Relaxed surfaces of HfPt5Al (P4/mmm)

Miller indices refer to the conventional cell with roughly a = 4.0 Å, c = 7.1 Å. A slab's termination, or an adsorbate's site, needn't be the most stable one. Unless it was free, the lattice is the bulk crystal's, which may come from another functional.

A (001) slab (2 Al, 2 Hf and 10 Pt atoms), relaxed in r2SCAN with the first 7 atoms held:
14
Lattice="3.9956 0 0 0 3.9956 0 0 0 27.6153" pbc="T T F"
Hf 0 0 11.037
Pt 1.998 1.998 11.037
Pt 1.998 0 13.042
Pt 0 1.998 13.042
Al 1.998 1.998 14.573
Pt 1.998 0 16.104
Pt 0 1.998 16.104
Al 1.998 1.998 7.649
Pt 1.998 0 9.013
Pt 0 1.998 9.013
Hf 0 0 18.104
Pt 1.998 1.998 18.142
Pt 1.998 0 20.014
Pt 0 1.998 20.014
